Relaxed structures from a DFT study of interstitial O in amorphous In-Zn oxide (In:Zn = 1:5)

They can include metastable forms and reference structures, such as a clean host or a free molecule. Learned potentials proposed many of the starting structures, and made any amorphous part.

A periodic cell (In12O78Zn60), relaxed in r2SCAN:
150
Lattice="12.2446 0 0 0 12.2446 0 0 0 12.2446" pbc="T T T"
Zn 3.773 5.98 0.046
Zn 7.542 10.508 0.114
O 9.473 11.107 0.132
In 9.609 6.192 0.524
Zn 7.745 3.221 0.629
O 5.833 11.154 0.733
O 3.95 7.954 0.819
In 5.848 1.016 0.925
O 5.719 3.177 0.858
O 0.722 7.053 1.026
Zn 11.979 1.76 1.148
O 10.128 8.158 1.077
O 1.111 3.069 1.27
Zn 3.88 11.063 1.304
O 1.263 9.9 1.465
O 3.813 0.859 1.565
In 5.758 6.927 1.592
Zn 2.259 8.126 1.673
Zn 11.874 8.549 1.695
Zn 0.363 5.128 1.756
O 7.808 6.312 1.845
O 4.144 5.461 1.974
Zn 2.451 2.164 2.247
O 10.641 5.34 2.206
Zn 8.461 8.252 2.154
O 7.98 10.095 2.22
In 9.787 11.182 2.181
O 11.513 0.297 2.258
O 8.392 3.063 2.483
Zn 4.96 3.76 2.591
Zn 10.197 3.568 2.744
O 11.247 9.875 3.034
O 6.226 0.653 3.087
O 4.386 10.667 3.145
Zn 6.434 10.859 3.065
Zn 7.888 4.923 3.243
In 0.752 11.111 3.177
O 1.909 0.559 3.351
O 1.172 4.943 3.512
Zn 2.846 5.836 3.454
O 5.787 7.737 3.507
O 2.617 7.813 3.535
In 4.146 0.529 3.748
Zn 7.842 1.526 3.67
O 3.742 2.724 3.762
O 9.218 0.083 3.895
Zn 4.223 8.892 3.905
O 6.189 4.447 4.031
Zn 10.359 6.188 4.043
O 9.022 7.728 3.981
Zn 10.965 0.93 4.159
O 11.084 2.847 4.215
Zn 10.509 8.85 4.519
Zn 5.624 6.163 4.764
Zn 1.233 8.126 4.833
Zn 7.358 8.365 4.76
O 9.092 4.902 4.859
O 11.698 7.313 4.873
O 7.063 10.259 4.894
Zn 0.343 4.001 4.971
O 1.214 10.101 5.03
Zn 1.628 1.012 5.224
O 3.798 5.665 5.25
O 12.102 0.246 5.521
O 7.892 2.111 5.526
Zn 8.712 11.209 5.481
Zn 9.647 3.147 5.643
O 3.323 0.084 5.681
Zn 6.584 3.512 5.713
In 3.37 3.676 5.8
O 4.24 9.085 5.863
O 1.537 2.763 5.978
O 10.128 9.971 5.979
O 6.82 6.997 6.053
Zn 2.855 10.451 6.095
Zn 8.403 5.886 6.444
Zn 5.822 10.256 6.376
Zn 11.988 10.6 6.382
O 11.697 4.774 6.525
Zn 3.62 7.219 6.48
O 5.022 2.683 6.649
O 1.732 7.523 6.634
Zn 7.135 0.929 6.927
In 11.941 6.746 7.003
O 10.377 2.236 7.169
O 5.724 11.955 7.247
Zn 4.26 0.87 7.265
Zn 12.079 1.263 7.269
O 7.113 4.564 7.326
O 8.505 11.75 7.321
O 9.749 6.896 7.47
Zn 9.863 8.871 7.588
O 11.874 8.882 7.672
O 6.432 9.207 7.935
Zn 6.369 7.211 7.962
Zn 11.291 3.78 8.104
O 3.314 4.282 8.059
O 0.076 11.666 8.056
Zn 9.413 0.942 8.248
Zn 5.274 3.94 8.232
O 2.798 10.14 8.151
O 4.256 7.146 8.331
Zn 4.536 9.194 8.538
In 1.454 8.554 8.566
O 3.038 1.028 8.711
O 7.668 1.809 8.688
Zn 8.079 3.654 8.743
Zn 7.653 10.563 8.723
Zn 1.846 11.793 8.77
O 0.36 2.514 8.882
Zn 2.291 2.843 8.893
O 0.836 6.505 8.98
Zn 2.822 5.864 9.09
O 9.823 4.351 9.3
Zn 9.421 6.358 9.34
O 9.381 9.665 9.265
Zn 10.999 10.868 9.303
O 7.446 6.652 9.525
O 10.319 0.4 9.831
O 6.035 3.781 9.986
Zn 6.874 1.06 10.241
Zn 11.984 1.32 10.309
O 5.115 9.19 10.389
O 7.12 11.357 10.398
O 1.242 0.137 10.749
O 1.78 8.555 10.693
Zn 6.965 5.228 10.844
Zn 6.533 7.939 10.759
Zn 3.096 0.835 10.862
O 2.882 2.831 10.9
O 10.448 6.989 10.89
O 11.654 9.891 10.869
Zn 5.267 11.083 10.99
O 5.048 0.999 11.076
Zn 10.45 3.836 11.1
O 2.427 5.632 11.059
In 0.456 6.724 11.088
Zn 4.782 3.073 11.286
In 9.794 9.069 11.308
Zn 3.577 8.786 11.386
Zn 9.427 0.621 11.55
Zn 1.515 3.874 11.697
In 1.183 10.476 11.656
O 3.289 10.834 11.737
O 8.644 4.583 11.827
O 12.025 4.803 11.82
O 5.697 6.325 11.824
O 10.87 2.069 11.866
O 7.833 8.587 11.985
O 7.734 1.442 12.082

A periodic cell (In12O78Zn60), relaxed in r2SCAN:
150
Lattice="12.2446 0 0 0 12.2446 0 0 0 12.2446" pbc="T T T"
Zn 3.777 5.949 0.041
Zn 7.546 10.541 0.074
O 9.503 11.122 0.084
In 9.614 6.193 0.508
Zn 7.733 3.224 0.585
O 5.82 11.159 0.749
O 5.716 3.174 0.833
O 3.945 7.902 0.83
In 5.809 1.026 0.885
O 0.715 7.042 1.028
O 10.144 8.163 1.038
O 3.635 0.898 1.126
Zn 12.021 1.765 1.14
O 1.167 3.045 1.324
Zn 3.843 11.14 1.392
O 1.242 9.88 1.468
In 5.746 6.883 1.605
Zn 2.251 8.117 1.667
Zn 11.872 8.546 1.704
Zn 0.366 5.122 1.757
O 7.81 6.331 1.825
O 4.138 5.412 1.973
Zn 8.467 8.28 2.094
O 8.002 10.125 2.145
In 9.812 11.199 2.14
O 10.639 5.344 2.189
O 11.547 0.307 2.267
Zn 2.531 2.053 2.276
O 8.389 3.086 2.435
Zn 4.967 3.713 2.594
Zn 10.192 3.57 2.721
O 6.181 0.693 3.013
O 11.236 9.884 3.028
Zn 6.452 10.88 2.983
Zn 7.897 4.934 3.221
O 4.409 10.734 3.204
In 0.763 11.102 3.188
O 2.074 0.446 3.342
Zn 2.858 5.842 3.442
O 1.158 5.007 3.519
O 5.756 7.73 3.503
O 2.621 7.822 3.532
Zn 7.816 1.548 3.607
O 9.18 0.09 3.847
O 3.829 2.594 3.786
O 9.047 7.755 3.921
Zn 4.212 8.922 3.897
O 6.186 4.486 4.001
Zn 10.356 6.212 4.01
In 4.339 0.458 4.185
Zn 10.909 0.943 4.15
O 11.087 2.859 4.189
Zn 10.506 8.881 4.532
Zn 7.371 8.319 4.695
O 9.092 4.939 4.84
Zn 5.609 6.176 4.78
Zn 1.219 8.088 4.822
O 7.095 10.199 4.787
Zn 0.321 4.045 4.949
O 11.672 7.321 4.891
O 1.152 10.053 5.025
Zn 1.544 1.059 5.123
O 3.787 5.665 5.253
O 7.936 2.198 5.43
Zn 8.673 11.191 5.429
O 12.053 0.242 5.49
Zn 9.685 3.192 5.638
Zn 6.599 3.562 5.68
In 3.356 3.687 5.826
O 3.032 0.053 5.853
O 1.52 2.799 5.893
O 4.193 9.111 5.855
O 10.109 10.009 5.994
O 5.602 0.008 6.067
O 6.821 7.024 6.058
Zn 5.812 10.289 6.233
Zn 2.742 10.403 6.156
Zn 8.4 5.892 6.443
Zn 11.99 10.611 6.388
O 11.652 4.758 6.526
Zn 3.601 7.237 6.474
O 5.043 2.73 6.629
O 1.715 7.523 6.646
Zn 7.098 1.006 6.77
In 11.931 6.731 7.007
Zn 4.27 0.864 7.193
O 10.365 2.199 7.157
Zn 12.085 1.234 7.262
O 7.139 4.567 7.314
O 8.307 11.754 7.262
O 9.742 6.898 7.472
Zn 9.864 8.863 7.574
O 11.858 8.885 7.67
Zn 6.351 7.296 7.946
O 6.332 9.359 7.862
Zn 11.308 3.729 8.105
O 3.315 4.26 8.076
O 0.16 11.668 8.064
Zn 9.343 0.895 8.181
Zn 5.288 3.966 8.213
O 2.772 10.126 8.207
O 4.268 7.142 8.314
O 7.578 1.774 8.586
In 1.414 8.559 8.601
Zn 4.483 9.186 8.552
O 3.202 1.012 8.697
Zn 8.076 3.609 8.722
Zn 7.664 10.528 8.739
Zn 1.937 11.867 8.84
O 0.41 2.478 8.85
Zn 2.375 2.754 8.959
O 0.826 6.496 8.982
Zn 2.805 5.845 9.078
O 9.39 9.696 9.237
O 9.817 4.315 9.287
Zn 9.41 6.332 9.33
Zn 11.036 10.889 9.273
O 7.433 6.708 9.494
O 10.309 0.421 9.761
O 6.077 3.788 9.956
Zn 6.883 1.058 10.216
Zn 12.005 1.302 10.281
O 5.109 9.19 10.388
O 7.084 11.345 10.375
O 1.783 8.523 10.717
O 1.276 0.149 10.797
Zn 6.973 5.254 10.811
Zn 6.52 7.944 10.788
O 11.675 9.886 10.815
O 2.887 2.816 10.928
O 10.45 6.977 10.866
O 5.077 0.99 11.03
Zn 5.218 11.099 11.004
Zn 10.456 3.823 11.095
O 2.428 5.612 11.053
In 0.461 6.699 11.097
Zn 4.805 3.041 11.214
In 9.815 9.074 11.278
Zn 3.049 0.866 11.415
Zn 3.588 8.768 11.414
Zn 9.453 0.638 11.513
Zn 1.539 3.864 11.749
In 1.187 10.455 11.657
O 10.909 2.051 11.846
O 8.648 4.594 11.799
O 12.032 4.778 11.836
O 5.703 6.317 11.82
O 3.287 10.771 11.809
O 7.752 1.446 12.034
O 7.854 8.613 11.957

A periodic cell (In12O79Zn60), relaxed in r2SCAN:
151
Lattice="12.2446 0 0 0 12.2446 0 0 0 12.2446" pbc="T T T"
Zn 3.752 5.953 0.03
Zn 7.521 10.541 0.078
O 9.472 11.116 0.096
In 9.614 6.187 0.503
Zn 7.728 3.212 0.585
O 5.791 11.155 0.674
In 5.807 1.021 0.829
O 5.707 3.182 0.802
O 3.924 7.912 0.826
O 0.694 7.04 1.023
O 10.133 8.165 1.025
O 3.634 0.89 1.134
Zn 11.979 1.762 1.15
O 1.115 3.061 1.306
Zn 3.864 11.101 1.336
O 1.23 9.879 1.471
In 5.73 6.885 1.585
Zn 2.229 8.108 1.664
Zn 11.855 8.549 1.701
Zn 0.357 5.117 1.753
O 7.793 6.324 1.809
O 4.12 5.418 1.957
Zn 8.437 8.292 2.043
Zn 2.491 2.082 2.222
O 10.636 5.333 2.177
O 7.961 10.137 2.164
In 9.782 11.2 2.153
O 11.52 0.304 2.277
O 8.378 3.087 2.43
Zn 4.964 3.721 2.557
Zn 10.181 3.559 2.71
O 6.194 0.709 2.914
O 11.224 9.889 3.026
Zn 6.454 10.91 3.071
Zn 7.886 4.931 3.214
O 4.406 10.719 3.16
In 0.746 11.106 3.187
O 2.044 0.471 3.319
Zn 2.845 5.835 3.43
O 1.149 4.994 3.516
O 5.741 7.715 3.486
O 2.604 7.811 3.526
Zn 7.785 1.556 3.621
O 3.783 2.638 3.734
O 9.152 0.087 3.864
O 9.065 7.748 3.86
Zn 4.197 8.913 3.864
In 4.251 0.498 4
O 6.173 4.467 3.99
Zn 10.372 6.214 3.983
Zn 10.881 0.938 4.173
O 11.091 2.852 4.171
Zn 10.494 8.875 4.522
Zn 7.392 8.252 4.632
O 9.096 4.964 4.821
Zn 5.59 6.159 4.759
Zn 1.221 8.109 4.829
O 7.1 10.125 4.827
Zn 0.32 4.026 4.943
O 11.675 7.327 4.88
O 1.188 10.076 5.029
Zn 1.551 1.033 5.134
O 3.774 5.642 5.241
O 5.895 0.258 5.444
O 7.976 2.267 5.418
Zn 8.654 11.179 5.44
O 12.06 0.23 5.483
Zn 9.719 3.232 5.635
Zn 6.574 3.554 5.682
O 3.117 0.082 5.797
In 3.341 3.669 5.805
O 4.169 9.05 5.832
O 1.508 2.775 5.907
O 6.803 7.007 6.033
O 10.107 9.998 5.984
Zn 2.801 10.438 6.15
Zn 5.861 9.989 6.27
Zn 8.393 5.89 6.422
Zn 11.99 10.603 6.38
O 11.627 4.747 6.507
Zn 3.581 7.196 6.47
O 1.701 7.504 6.641
O 5.019 2.709 6.65
Zn 7.207 1.063 6.791
O 5.561 11.901 6.799
In 11.916 6.723 6.992
O 10.387 2.195 7.137
Zn 4.164 0.954 7.231
Zn 12.102 1.237 7.266
O 7.085 4.594 7.312
O 8.366 11.772 7.268
O 9.73 6.893 7.461
Zn 9.856 8.859 7.566
O 11.853 8.883 7.657
Zn 6.354 7.178 7.954
O 6.383 9.212 7.95
Zn 11.283 3.736 8.103
O 3.28 4.256 8.067
O 0.148 11.662 8.06
Zn 9.386 0.915 8.201
Zn 5.245 3.989 8.214
O 2.788 10.114 8.194
O 4.257 7.101 8.308
O 7.619 1.803 8.597
In 1.41 8.555 8.58
Zn 4.487 9.134 8.566
O 3.091 1.029 8.737
Zn 8.027 3.656 8.739
Zn 7.665 10.533 8.706
O 0.37 2.5 8.877
Zn 1.907 11.827 8.87
Zn 2.321 2.785 8.983
O 0.801 6.493 8.97
Zn 2.774 5.842 9.073
O 9.386 9.687 9.231
O 9.794 4.32 9.277
Zn 9.408 6.332 9.325
Zn 11.026 10.877 9.267
O 7.438 6.666 9.519
O 10.314 0.405 9.78
O 6.061 3.796 9.943
Zn 6.87 1.054 10.184
Zn 11.99 1.308 10.302
O 7.073 11.347 10.337
O 5.092 9.174 10.398
O 1.759 8.525 10.7
O 1.242 0.151 10.824
Zn 6.961 5.239 10.846
Zn 6.519 7.941 10.768
O 11.654 9.884 10.822
O 2.868 2.828 10.949
O 10.435 6.985 10.86
O 5.055 1 10.989
O 2.4 5.621 11.045
Zn 5.209 11.095 10.953
Zn 10.433 3.817 11.082
In 0.435 6.71 11.085
Zn 4.786 3.051 11.201
In 9.793 9.077 11.274
Zn 3.035 0.863 11.395
Zn 3.559 8.768 11.408
Zn 9.434 0.627 11.514
Zn 1.499 3.876 11.73
In 1.161 10.453 11.664
O 8.639 4.588 11.802
O 12.001 4.788 11.813
O 5.675 6.319 11.806
O 3.26 10.777 11.767
O 10.875 2.055 11.855
O 7.737 1.451 12.002
O 7.832 8.612 11.968

A periodic cell (In12O79Zn60), relaxed in HSE06:
151
Lattice="12.2446 0 0 0 12.2446 0 0 0 12.2446" pbc="T T T"
Zn 3.75 5.973 0.035
Zn 7.535 10.55 0.083
O 9.482 11.124 0.118
In 9.592 6.199 0.507
Zn 7.73 3.206 0.586
O 5.8 11.165 0.669
In 5.808 1.02 0.825
O 5.708 3.17 0.799
O 3.915 7.91 0.828
O 0.69 7.057 1.003
O 10.123 8.162 1.019
O 3.643 0.89 1.125
Zn 11.998 1.735 1.13
O 1.126 3.035 1.299
Zn 3.88 11.116 1.335
O 1.22 9.886 1.464
In 5.715 6.876 1.595
Zn 0.334 5.14 1.738
Zn 2.22 8.116 1.666
Zn 11.845 8.567 1.67
O 7.776 6.341 1.81
O 4.121 5.419 1.963
Zn 8.441 8.303 2.043
Zn 2.499 2.066 2.225
O 10.614 5.348 2.171
O 7.967 10.148 2.17
In 9.786 11.199 2.162
O 11.528 0.295 2.28
O 8.376 3.095 2.432
Zn 4.968 3.719 2.557
Zn 10.165 3.588 2.74
O 6.192 0.711 2.902
O 11.224 9.893 3.019
Zn 6.462 10.919 3.08
Zn 7.877 4.937 3.212
O 4.414 10.723 3.161
In 0.747 11.099 3.177
O 2.047 0.447 3.31
Zn 2.831 5.837 3.434
O 1.132 5.004 3.494
O 5.737 7.715 3.48
O 2.594 7.817 3.525
Zn 7.79 1.549 3.613
O 3.795 2.62 3.726
O 9.164 0.085 3.862
O 9.061 7.762 3.861
Zn 4.193 8.915 3.861
In 4.26 0.495 3.996
O 6.17 4.476 3.994
Zn 10.361 6.232 3.982
Zn 10.899 0.935 4.163
O 11.085 2.851 4.175
Zn 10.501 8.879 4.518
Zn 7.385 8.252 4.633
O 9.098 4.964 4.816
Zn 5.585 6.165 4.756
Zn 1.216 8.116 4.839
O 7.102 10.123 4.834
Zn 0.324 4.028 4.936
O 11.671 7.329 4.888
O 1.176 10.085 5.021
Zn 1.564 1.034 5.121
O 3.772 5.639 5.242
O 5.888 0.259 5.449
O 7.97 2.262 5.411
Zn 8.662 11.171 5.444
O 12.07 0.252 5.495
Zn 9.711 3.217 5.629
Zn 6.579 3.554 5.679
O 3.125 0.077 5.778
In 3.355 3.677 5.808
O 4.166 9.051 5.827
O 1.541 2.79 5.866
O 6.804 7.004 6.034
O 10.116 9.994 5.987
Zn 2.796 10.436 6.145
Zn 5.856 9.994 6.271
Zn 8.395 5.89 6.421
Zn 11.987 10.612 6.382
O 11.653 4.756 6.517
Zn 3.572 7.2 6.472
O 5.016 2.715 6.642
O 1.695 7.498 6.647
Zn 7.213 1.059 6.787
O 5.558 11.912 6.767
In 11.918 6.724 6.991
O 10.371 2.201 7.149
Zn 4.156 0.955 7.214
Zn 12.077 1.228 7.276
O 7.094 4.588 7.307
O 8.365 11.773 7.268
O 9.738 6.884 7.468
Zn 9.875 8.851 7.571
O 11.863 8.867 7.659
Zn 6.354 7.194 7.955
O 6.374 9.221 7.951
Zn 11.279 3.737 8.101
O 3.285 4.249 8.068
O 0.135 11.653 8.067
Zn 9.371 0.919 8.216
Zn 5.252 3.985 8.211
O 2.773 10.099 8.189
O 4.252 7.099 8.305
O 7.606 1.8 8.598
In 1.408 8.543 8.578
Zn 4.48 9.124 8.571
O 3.086 1.015 8.719
Zn 8.025 3.65 8.741
Zn 7.674 10.527 8.711
O 0.367 2.49 8.867
Zn 1.902 11.816 8.867
Zn 2.322 2.769 8.979
O 0.805 6.497 8.979
Zn 2.77 5.83 9.075
O 9.393 9.674 9.235
O 9.793 4.315 9.288
Zn 9.405 6.326 9.333
Zn 11.025 10.873 9.291
O 7.432 6.671 9.523
O 10.308 0.4 9.784
O 6.064 3.804 9.944
Zn 6.877 1.04 10.192
Zn 11.989 1.297 10.29
O 7.084 11.341 10.34
O 5.085 9.175 10.399
O 1.752 8.529 10.69
O 1.24 0.134 10.824
Zn 6.518 7.948 10.779
O 2.872 2.821 10.939
Zn 6.948 5.251 10.851
O 10.436 6.979 10.873
O 11.645 9.89 10.857
O 5.058 0.99 10.987
Zn 5.221 11.09 10.959
Zn 10.438 3.831 11.099
O 2.402 5.617 11.052
In 0.44 6.701 11.084
Zn 4.795 3.028 11.191
In 9.793 9.069 11.273
Zn 3.034 0.86 11.395
Zn 3.554 8.781 11.414
Zn 9.447 0.628 11.527
Zn 1.518 3.87 11.748
In 1.164 10.446 11.66
O 10.887 2.055 11.848
O 8.637 4.6 11.815
O 12.014 4.793 11.826
O 5.675 6.334 11.823
O 3.25 10.774 11.776
O 7.739 1.447 12.005
O 7.845 8.626 11.957

A periodic cell (In12O78Zn60), relaxed in HSE06:
150
Lattice="12.2446 0 0 0 12.2446 0 0 0 12.2446" pbc="T T T"
Zn 3.773 5.965 0.048
Zn 7.561 10.55 0.077
O 9.512 11.129 0.104
In 9.596 6.204 0.511
Zn 7.735 3.217 0.586
O 5.829 11.169 0.743
O 5.718 3.16 0.832
O 3.936 7.898 0.833
In 5.811 1.024 0.879
O 0.711 7.059 1.009
O 10.135 8.159 1.03
O 3.649 0.899 1.119
Zn 12.04 1.738 1.122
O 1.178 3.017 1.316
Zn 3.859 11.155 1.392
O 1.231 9.886 1.461
In 5.73 6.871 1.616
Zn 0.344 5.148 1.747
Zn 2.241 8.124 1.67
Zn 11.861 8.564 1.673
O 7.793 6.345 1.825
O 4.139 5.41 1.981
Zn 8.47 8.29 2.091
O 8.009 10.134 2.148
In 9.814 11.199 2.147
O 10.618 5.358 2.184
O 11.549 0.298 2.269
Zn 2.538 2.034 2.278
O 8.386 3.095 2.437
Zn 4.972 3.708 2.597
Zn 10.177 3.597 2.746
O 6.184 0.694 3.002
O 11.234 9.889 3.02
Zn 6.462 10.887 2.989
Zn 7.888 4.94 3.22
O 4.419 10.739 3.205
In 0.759 11.095 3.178
O 2.068 0.422 3.327
Zn 2.846 5.845 3.447
O 1.142 5.016 3.499
O 5.751 7.728 3.496
O 2.611 7.826 3.533
Zn 7.824 1.542 3.6
O 9.19 0.088 3.845
O 3.841 2.572 3.781
O 9.044 7.768 3.919
Zn 4.209 8.923 3.894
O 6.184 4.492 4.005
Zn 10.346 6.23 4.01
Zn 10.924 0.941 4.141
In 4.354 0.455 4.18
O 11.079 2.859 4.192
Zn 10.511 8.883 4.527
Zn 7.365 8.314 4.693
O 9.095 4.941 4.836
Zn 5.603 6.179 4.777
Zn 1.215 8.097 4.832
O 7.1 10.194 4.792
Zn 0.324 4.045 4.944
O 11.668 7.324 4.899
O 1.142 10.064 5.019
Zn 1.558 1.057 5.107
O 3.783 5.662 5.256
O 7.93 2.193 5.424
Zn 8.681 11.182 5.431
O 12.063 0.263 5.498
Zn 9.676 3.178 5.632
Zn 6.604 3.56 5.678
O 3.046 0.049 5.827
In 3.365 3.695 5.835
O 4.189 9.113 5.849
O 1.55 2.81 5.854
O 10.119 10.004 5.995
O 5.602 0.013 6.062
O 6.819 7.02 6.059
Zn 2.74 10.404 6.149
Zn 5.812 10.294 6.228
Zn 8.402 5.893 6.444
Zn 11.987 10.623 6.388
O 11.682 4.769 6.538
Zn 3.591 7.242 6.476
O 5.038 2.74 6.623
O 1.708 7.52 6.652
Zn 7.102 1 6.769
In 11.933 6.735 7.006
Zn 4.257 0.877 7.172
O 10.353 2.206 7.166
Zn 12.066 1.229 7.268
O 7.147 4.561 7.31
O 8.312 11.756 7.26
O 9.75 6.891 7.479
Zn 9.883 8.856 7.579
O 11.868 8.872 7.675
Zn 6.349 7.31 7.946
O 6.322 9.369 7.864
Zn 11.304 3.731 8.103
O 3.318 4.255 8.078
O 0.149 11.663 8.07
Zn 9.332 0.9 8.192
Zn 5.293 3.966 8.212
O 2.76 10.112 8.201
O 4.263 7.142 8.311
O 7.567 1.77 8.589
In 1.412 8.551 8.599
Zn 4.477 9.178 8.556
O 3.194 1 8.679
Zn 8.073 3.603 8.723
Zn 7.673 10.525 8.74
O 0.407 2.472 8.843
Zn 1.933 11.855 8.839
Zn 2.375 2.74 8.96
O 0.83 6.503 8.991
Zn 2.8 5.837 9.081
O 9.397 9.684 9.24
O 9.814 4.31 9.296
Zn 9.407 6.326 9.337
Zn 11.036 10.884 9.295
O 7.426 6.711 9.497
O 10.304 0.415 9.762
O 6.078 3.797 9.958
Zn 6.889 1.044 10.224
Zn 12.005 1.291 10.269
O 5.102 9.189 10.39
O 7.091 11.338 10.376
O 1.776 8.528 10.707
O 1.274 0.132 10.799
Zn 6.96 5.266 10.818
Zn 6.52 7.951 10.799
O 11.667 9.892 10.849
O 2.891 2.81 10.924
O 10.451 6.973 10.877
O 5.079 0.98 11.028
Zn 5.227 11.092 11.012
Zn 10.46 3.834 11.109
O 2.428 5.608 11.062
In 0.466 6.691 11.096
Zn 4.813 3.019 11.206
In 9.816 9.068 11.276
Zn 3.048 0.863 11.417
Zn 3.583 8.779 11.422
Zn 9.467 0.636 11.524
In 1.19 10.446 11.654
O 10.922 2.05 11.838
Zn 1.553 3.858 11.767
O 8.645 4.605 11.811
O 12.041 4.785 11.849
O 5.701 6.33 11.836
O 3.279 10.766 11.819
O 7.866 8.627 11.945
O 7.755 1.442 12.037

A periodic cell (In12O79Zn60, charge -1, net moment 1 μB), relaxed in r2SCAN:
151
Lattice="12.2446 0 0 0 12.2446 0 0 0 12.2446" pbc="T T T"
Zn 3.764 5.961 0.022
Zn 7.518 10.519 0.072
O 9.48 11.121 0.085
In 9.574 6.213 0.505
Zn 7.718 3.204 0.581
O 5.778 11.141 0.641
In 5.798 1.004 0.807
O 5.694 3.17 0.796
O 3.929 7.928 0.783
O 0.704 7.055 1.018
O 10.114 8.178 1.042
O 3.619 0.88 1.094
Zn 11.991 1.756 1.121
O 1.135 3.039 1.305
Zn 3.866 11.1 1.322
O 1.23 9.883 1.462
In 5.729 6.92 1.577
Zn 0.341 5.131 1.736
Zn 2.251 8.13 1.655
Zn 11.854 8.55 1.69
O 7.784 6.332 1.831
O 4.13 5.431 1.956
Zn 8.443 8.288 2.125
O 7.96 10.133 2.141
In 9.791 11.197 2.133
Zn 2.506 2.046 2.229
O 10.617 5.345 2.171
O 11.546 0.296 2.258
O 8.368 3.075 2.43
Zn 4.955 3.714 2.552
Zn 10.169 3.566 2.696
O 6.197 0.691 2.888
O 11.225 9.886 3.02
O 4.413 10.721 3.147
Zn 6.464 10.897 3.081
Zn 7.872 4.918 3.219
In 0.759 11.105 3.18
O 2.071 0.453 3.346
Zn 2.841 5.844 3.429
O 1.138 5.011 3.493
O 5.741 7.714 3.495
O 2.631 7.832 3.52
Zn 7.767 1.53 3.635
O 3.796 2.618 3.735
O 9.18 0.088 3.835
O 9.036 7.736 3.927
Zn 4.23 8.938 3.916
O 6.171 4.426 3.997
Zn 10.355 6.202 4.002
In 4.294 0.485 4.064
Zn 10.914 0.937 4.145
O 11.081 2.855 4.157
Zn 10.496 8.869 4.516
Zn 5.58 6.127 4.731
Zn 7.354 8.268 4.748
O 9.093 4.924 4.819
Zn 1.227 8.104 4.808
O 7.124 10.132 4.828
Zn 0.312 4.034 4.925
O 11.681 7.323 4.861
O 1.172 10.07 5.022
Zn 1.581 1.023 5.165
O 3.761 5.649 5.24
Zn 8.686 11.191 5.416
O 5.813 0.106 5.52
O 12.069 0.243 5.482
O 7.937 2.167 5.451
Zn 9.656 3.157 5.601
Zn 6.58 3.496 5.692
O 3.123 0.063 5.848
In 3.347 3.665 5.826
O 1.504 2.79 5.881
O 4.227 9.139 5.872
O 6.795 6.923 6.021
O 10.125 9.995 5.976
Zn 2.772 10.427 6.155
Zn 5.856 10.419 6.295
Zn 8.398 5.852 6.432
Zn 11.988 10.61 6.383
O 11.665 4.775 6.502
Zn 3.615 7.246 6.456
O 1.723 7.524 6.623
O 5.013 2.691 6.655
Zn 7.01 0.913 6.848
In 11.929 6.745 6.987
O 10.39 2.216 7.123
O 8.385 11.758 7.237
Zn 4.264 0.835 7.278
Zn 12.1 1.253 7.268
O 7.114 4.548 7.307
O 9.731 6.892 7.451
Zn 9.846 8.867 7.564
O 11.856 8.872 7.661
O 6.454 9.195 7.805
O 5.569 11.766 7.811
Zn 6.346 7.217 7.925
Zn 9.361 0.923 8.143
Zn 11.271 3.764 8.079
O 3.295 4.28 8.063
O 0.119 11.671 8.058
Zn 5.262 3.96 8.207
O 2.759 10.128 8.197
O 4.256 7.151 8.299
Zn 4.568 9.274 8.438
O 7.61 1.789 8.578
In 1.429 8.554 8.576
O 3.011 1.082 8.671
Zn 8.049 3.625 8.736
Zn 7.609 10.548 8.679
Zn 1.898 11.845 8.843
O 0.345 2.532 8.877
Zn 2.301 2.823 8.962
O 0.818 6.498 8.965
Zn 2.814 5.877 9.063
O 9.369 9.695 9.224
O 9.797 4.33 9.284
Zn 9.402 6.343 9.318
Zn 10.994 10.896 9.267
O 7.431 6.665 9.496
O 10.29 0.434 9.751
O 6.06 3.797 9.944
Zn 6.855 1.015 10.14
Zn 11.972 1.317 10.284
O 5.099 9.2 10.313
O 7.134 11.323 10.381
Zn 6.51 7.957 10.724
O 1.756 8.523 10.702
O 1.22 0.161 10.823
Zn 6.96 5.247 10.826
O 11.644 9.894 10.817
O 2.872 2.834 10.934
O 10.434 6.984 10.865
Zn 5.22 11.106 10.902
O 5.047 0.986 10.958
O 2.413 5.625 11.037
Zn 10.438 3.831 11.09
In 0.447 6.711 11.08
Zn 4.787 3.042 11.189
Zn 3.581 8.782 11.346
In 9.782 9.081 11.264
Zn 3.024 0.864 11.36
Zn 9.404 0.625 11.48
In 1.16 10.456 11.649
Zn 1.519 3.875 11.74
O 3.255 10.772 11.746
O 8.632 4.593 11.808
O 12.02 4.79 11.826
O 5.685 6.333 11.799
O 10.86 2.059 11.851
O 7.827 8.586 11.944
O 7.718 1.455 11.982
